Relaxed surfaces of ZnTiNb2O8 (C2/c)

Miller indices refer to the conventional cell with roughly a = 9.4 Å, b = 11.3 Å, c = 5.0 Å, beta = 91.0°. A slab's termination, or an adsorbate's site, needn't be the most stable one. Unless it was free, the lattice is the bulk crystal's, which may come from another functional.

A (010) slab (8 Nb, 32 O, 4 Ti and 4 Zn atoms), relaxed in r2SCAN:
48
Lattice="4.9823 0 0 -0.0135 9.3413 0 0 0 24.947" pbc="T T F"
O 4.668 1.199 7.44
O 2.645 3.557 7.44
O 4.815 5.784 7.44
O 2.792 8.142 7.44
Zn 1.246 0 7.953
Ti 1.239 4.671 8.025
Nb 3.702 2.297 8.491
Nb 3.757 7.045 8.491
O 0.317 3.469 8.989
O 2.161 5.873 8.989
O 2.144 1.33 9.051
O 0.334 8.011 9.051
O 4.624 1.34 10.208
O 2.836 8.001 10.208
O 2.848 3.454 10.303
O 4.611 5.887 10.303
Nb 1.222 2.265 10.719
Nb 1.255 7.077 10.719
Ti 3.73 4.671 11.417
Zn 3.737 0 11.459
O 0.336 3.586 11.759
O 2.142 5.755 11.759
O 2.028 1.085 11.885
O 0.45 8.256 11.885
O 2.948 3.585 13.062
O 4.512 5.756 13.062
O 4.64 1.084 13.188
O 2.82 8.257 13.188
Ti 1.246 0 13.53
Zn 1.239 4.671 13.488
Nb 3.753 2.406 14.228
Nb 3.707 6.935 14.228
O 2.127 1.216 14.644
O 0.351 8.125 14.644
O 0.352 3.331 14.739
O 2.126 6.011 14.739
O 2.832 3.341 15.896
O 4.628 6 15.896
O 4.659 1.202 15.958
O 2.801 8.139 15.958
Nb 1.273 2.374 16.456
Nb 1.205 6.967 16.456
Ti 3.737 0 16.922
Zn 3.73 4.671 16.994
O 2.331 1.113 17.507
O 0.307 3.472 17.507
O 2.17 5.87 17.507
O 0.147 8.228 17.507

A (010) slab with OH added as an adsorbate (1 H, 8 Nb, 33 O, 4 Ti and 4 Zn atoms, net moment 1 μB), relaxed in r2SCAN with the first 30 atoms held:
50
Lattice="4.9823 0 0 -0.0135 9.3413 0 0 0 24.947" pbc="T T F"
O 4.668 1.199 6.19
O 2.645 3.557 6.19
O 4.815 5.784 6.19
O 2.792 8.142 6.19
Zn 1.246 0 6.703
Ti 1.239 4.671 6.775
Nb 3.702 2.297 7.241
Nb 3.757 7.045 7.241
O 0.317 3.469 7.739
O 2.161 5.873 7.739
O 2.144 1.33 7.801
O 0.334 8.011 7.801
O 4.624 1.34 8.958
O 2.836 8.001 8.958
O 2.848 3.454 9.053
O 4.611 5.887 9.053
Nb 1.222 2.265 9.469
Nb 1.255 7.077 9.469
Zn 3.737 0 10.209
Ti 3.73 4.671 10.167
O 0.336 3.586 10.509
O 2.142 5.755 10.509
O 2.028 1.085 10.635
O 0.45 8.256 10.635
O 2.948 3.585 11.812
O 4.512 5.756 11.812
O 4.64 1.084 11.938
O 2.82 8.257 11.938
Zn 1.239 4.671 12.238
Ti 1.246 0 12.28
Nb 3.707 2.37 12.972
Nb 3.738 6.95 12.99
O 2.102 1.237 13.379
O 0.378 8.135 13.385
O 0.324 3.333 13.482
O 2.156 6.002 13.481
O 4.668 5.991 14.613
O 2.813 3.346 14.659
O 4.603 1.224 14.756
O 2.866 8.116 14.775
Nb 1.178 2.48 15.156
Nb 1.278 6.929 15.197
Zn 3.721 4.711 15.74
Ti 3.804 9.315 15.809
O 2.118 1.027 16.117
O 0.25 8.157 16.226
O 0.288 3.566 16.269
O 2.202 5.834 16.295
O 3.69 0.682 17.619
H 2.911 0.498 18.16

A (010) slab with OH added as an adsorbate (1 H, 8 Nb, 33 O, 4 Ti and 4 Zn atoms, net moment 1 μB), relaxed in r2SCAN with the first 30 atoms held:
50
Lattice="4.9823 0 0 -0.0135 9.3413 0 0 0 24.947" pbc="T T F"
O 4.668 1.199 6.19
O 2.645 3.557 6.19
O 4.815 5.784 6.19
O 2.792 8.142 6.19
Zn 1.246 0 6.703
Ti 1.239 4.671 6.775
Nb 3.702 2.297 7.241
Nb 3.757 7.045 7.241
O 0.317 3.469 7.739
O 2.161 5.873 7.739
O 2.144 1.33 7.801
O 0.334 8.011 7.801
O 4.624 1.34 8.958
O 2.836 8.001 8.958
O 2.848 3.454 9.053
O 4.611 5.887 9.053
Nb 1.222 2.265 9.469
Nb 1.255 7.077 9.469
Zn 3.737 0 10.209
Ti 3.73 4.671 10.167
O 0.336 3.586 10.509
O 2.142 5.755 10.509
O 2.028 1.085 10.635
O 0.45 8.256 10.635
O 2.948 3.585 11.812
O 4.512 5.756 11.812
O 4.64 1.084 11.938
O 2.82 8.257 11.938
Zn 1.239 4.671 12.238
Ti 1.246 0 12.28
Nb 3.801 2.433 12.971
Nb 3.656 6.904 12.988
O 2.176 1.208 13.387
O 0.29 8.147 13.389
O 0.403 3.349 13.489
O 2.075 6.006 13.512
O 2.92 3.341 14.639
O 4.708 1.253 14.688
O 4.55 6.003 14.692
O 2.756 8.133 14.678
Nb 1.372 2.339 15.174
Nb 1.117 7.048 15.204
Ti 3.733 0.02 15.581
Zn 3.959 4.539 15.825
O 2.379 1.107 16.259
O 0.565 3.452 16.331
O 0.084 8.324 16.256
O 1.886 6.079 16.445
H 2.106 4.191 17.431
O 2.996 4.587 17.538

A (010) slab with OH added as an adsorbate (1 H, 8 Nb, 33 O, 4 Ti and 4 Zn atoms, net moment 1 μB), relaxed in r2SCAN with the first 30 atoms held:
50
Lattice="4.9823 0 0 -0.0135 9.3413 0 0 0 24.947" pbc="T T F"
O 4.668 1.199 6.19
O 2.645 3.557 6.19
O 4.815 5.784 6.19
O 2.792 8.142 6.19
Zn 1.246 0 6.703
Ti 1.239 4.671 6.775
Nb 3.702 2.297 7.241
Nb 3.757 7.045 7.241
O 0.317 3.469 7.739
O 2.161 5.873 7.739
O 2.144 1.33 7.801
O 0.334 8.011 7.801
O 4.624 1.34 8.958
O 2.836 8.001 8.958
O 2.848 3.454 9.053
O 4.611 5.887 9.053
Nb 1.222 2.265 9.469
Nb 1.255 7.077 9.469
Zn 3.737 0 10.209
Ti 3.73 4.671 10.167
O 0.336 3.586 10.509
O 2.142 5.755 10.509
O 2.028 1.085 10.635
O 0.45 8.256 10.635
O 2.948 3.585 11.812
O 4.512 5.756 11.812
O 4.64 1.084 11.938
O 2.82 8.257 11.938
Zn 1.239 4.671 12.238
Ti 1.246 0 12.28
Nb 3.79 2.43 12.974
Nb 3.648 6.9 12.985
O 2.146 1.218 13.419
O 0.284 8.156 13.4
O 0.388 3.341 13.505
O 2.061 6 13.494
O 2.837 3.371 14.552
O 2.741 8.124 14.617
O 4.687 1.295 14.738
O 4.538 6.005 14.686
Nb 1.348 2.412 15.245
Nb 1.087 7.057 15.185
Ti 3.693 0.008 15.538
Zn 3.467 4.759 15.846
O 2.249 0.976 16.167
O 0.033 3.452 16.249
O 2.06 6.095 16.332
O 0.032 8.277 16.256
O 2.158 3.477 16.907
H 1.616 3.673 17.679

A (010) slab (8 Nb, 32 O, 4 Ti and 4 Zn atoms), relaxed in HSE06+D4 with the first 30 atoms held:
48
Lattice="4.9823 0 0 -0.0135 9.3413 0 0 0 24.947" pbc="T T F"
O 4.668 1.199 6.19
O 2.645 3.557 6.19
O 4.815 5.784 6.19
O 2.792 8.142 6.19
Zn 1.246 0 6.703
Ti 1.239 4.671 6.775
Nb 3.702 2.297 7.241
Nb 3.757 7.045 7.241
O 0.317 3.469 7.739
O 2.161 5.873 7.739
O 2.144 1.33 7.801
O 0.334 8.011 7.801
O 4.624 1.34 8.958
O 2.836 8.001 8.958
O 2.848 3.454 9.053
O 4.611 5.887 9.053
Nb 1.222 2.265 9.469
Nb 1.255 7.077 9.469
Zn 3.737 0 10.209
Ti 3.73 4.671 10.167
O 0.336 3.586 10.509
O 2.142 5.755 10.509
O 2.028 1.085 10.635
O 0.45 8.256 10.635
O 2.948 3.585 11.812
O 4.512 5.756 11.812
O 4.64 1.084 11.938
O 2.82 8.257 11.938
Zn 1.239 4.671 12.238
Ti 1.246 0 12.28
Nb 3.756 2.402 12.954
Nb 3.704 6.939 12.954
O 2.131 1.214 13.364
O 0.346 8.128 13.364
O 0.343 3.313 13.467
O 2.135 6.028 13.467
O 2.827 3.323 14.606
O 4.633 6.018 14.606
O 4.66 1.202 14.669
O 2.8 8.139 14.669
Nb 1.277 2.357 15.16
Nb 1.201 6.984 15.16
Ti 3.737 0 15.613
Zn 3.73 4.671 15.675
O 2.341 1.102 16.196
O 0.33 3.447 16.202
O 2.148 5.894 16.202
O 0.137 8.24 16.196

A (010) slab with OH added as an adsorbate (1 H, 8 Nb, 33 O, 4 Ti and 4 Zn atoms, net moment 1 μB), relaxed in HSE06+D4 with the first 30 atoms held:
50
Lattice="4.9823 0 0 -0.0135 9.3413 0 0 0 24.947" pbc="T T F"
O 4.668 1.199 6.19
O 2.645 3.557 6.19
O 4.815 5.784 6.19
O 2.792 8.142 6.19
Zn 1.246 0 6.703
Ti 1.239 4.671 6.775
Nb 3.702 2.297 7.241
Nb 3.757 7.045 7.241
O 0.317 3.469 7.739
O 2.161 5.873 7.739
O 2.144 1.33 7.801
O 0.334 8.011 7.801
O 4.624 1.34 8.958
O 2.836 8.001 8.958
O 2.848 3.454 9.053
O 4.611 5.887 9.053
Nb 1.222 2.265 9.469
Nb 1.255 7.077 9.469
Zn 3.737 0 10.209
Ti 3.73 4.671 10.167
O 0.336 3.586 10.509
O 2.142 5.755 10.509
O 2.028 1.085 10.635
O 0.45 8.256 10.635
O 2.948 3.585 11.812
O 4.512 5.756 11.812
O 4.64 1.084 11.938
O 2.82 8.257 11.938
Zn 1.239 4.671 12.238
Ti 1.246 0 12.28
Nb 3.706 2.366 12.949
Nb 3.736 6.954 12.964
O 2.107 1.235 13.349
O 0.375 8.135 13.357
O 0.314 3.317 13.461
O 2.167 6.019 13.458
O 2.805 3.333 14.615
O 4.675 6.005 14.574
O 4.606 1.223 14.72
O 2.869 8.116 14.731
Nb 1.179 2.471 15.108
Nb 1.272 6.946 15.149
Zn 3.713 4.715 15.674
Ti 3.8 9.312 15.744
O 2.139 1.024 16.055
O 0.304 3.543 16.214
O 2.185 5.86 16.237
O 0.246 8.171 16.165
O 3.612 0.644 17.561
H 2.827 0.42 18.073
